Relaxed point defects in Si3N4 (P63/m)

Each is one defect in a periodic cell, named by the atoms that it adds and removes. Nearby atoms may have rearranged, and its site needn't be the most stable one. Unless it was free, the lattice is the bulk crystal's, which may come from another functional.

One interstitial Ga atom (GaN48Si36, net moment 1 μB), relaxed in r2SCAN with the lattice free:
85
Lattice="3.8151 -6.608 -5.8078 -7.6302 0 -5.8078 3.8151 6.6079 -5.8078" pbc="T T T"
N -1.375 -1.983 -15.264
N 2.386 -0.22 -15.264
N -1.021 2.156 -15.264
Si -2.211 -1.532 -13.806
Si 2.414 -1.169 -13.806
N 1.372 1.95 -13.802
Si -0.213 2.655 -13.806
Si 0.212 -2.686 -12.346
N -1.377 -1.985 -12.349
N 2.389 -0.221 -12.349
Si -2.424 1.133 -12.346
Si 2.202 1.507 -12.346
N -1.022 2.159 -12.349
N -2.422 -4.612 -10.898
Si -4.03 -3.932 -10.903
N -3.817 -2.215 -10.898
N 1.02 -2.19 -10.894
N 3.808 -2.218 -10.898
Si -2.219 -1.541 -10.896
Si 5.402 -1.544 -10.903
Si 2.425 -1.172 -10.896
N -2.398 0.186 -10.894
N 5.187 0.188 -10.898
N 1.369 1.958 -10.894
Si -0.216 2.666 -10.896
N -2.775 4.378 -10.898
N -0.001 4.387 -10.898
Si -1.382 5.43 -10.903
Si -1.6 -5.097 -9.446
N -0.006 -4.418 -9.441
N 2.767 -4.407 -9.441
Si 0.21 -2.697 -9.444
N -1.375 -1.989 -9.445
N -5.191 -0.219 -9.441
N 2.392 -0.217 -9.445
Si -2.432 1.141 -9.444
Si 5.196 1.142 -9.446
Si 2.213 1.51 -9.444
N -3.815 2.188 -9.441
N -1.027 2.159 -9.445
N 3.81 2.184 -9.441
Si -3.605 3.908 -9.446
N 2.415 4.579 -9.441
Si 3.592 -3.89 -8.003
N -3.793 -2.237 -8.001
N 1.015 -2.19 -7.99
N 3.815 -2.186 -8.001
Si -2.208 -1.538 -7.993
Si -5.156 -1.192 -8.003
Si 2.417 -1.163 -7.993
N -2.396 0.19 -7.99
N 5.237 0.193 -7.994
N 1.37 1.954 -7.99
Si -0.22 2.655 -7.993
N 4.895 4.326 -7.977
N -2.804 4.418 -7.994
N -0.033 4.377 -8.001
Si 1.554 5.035 -8.003
N 2.729 -4.356 -6.555
N -5.129 -0.212 -6.555
N 2.39 4.522 -6.555
Si 1.336 -5.447 -6.528
N -0.028 -4.402 -6.53
Si 0.207 -2.686 -6.534
N -1.379 -1.982 -6.537
N 2.387 -0.223 -6.537
Si -2.421 1.138 -6.534
Si -5.377 1.54 -6.528
Si 2.205 1.502 -6.534
N -3.79 2.199 -6.53
N -1.018 2.159 -6.537
N 3.808 2.156 -6.53
Si 4.031 3.86 -6.528
N 1.015 -2.187 -5.075
Si -2.222 -1.543 -5.086
Si 2.428 -1.173 -5.086
N -2.393 0.189 -5.075
N 1.368 1.952 -5.075
Si -0.217 2.669 -5.086
Si 0.208 -2.706 -3.629
Si -2.44 1.147 -3.629
Si 2.221 1.513 -3.629
N -2.508 0.18 -2.169
N 1.418 2.056 -2.169
Ga -0.003 -0.015 -1.468
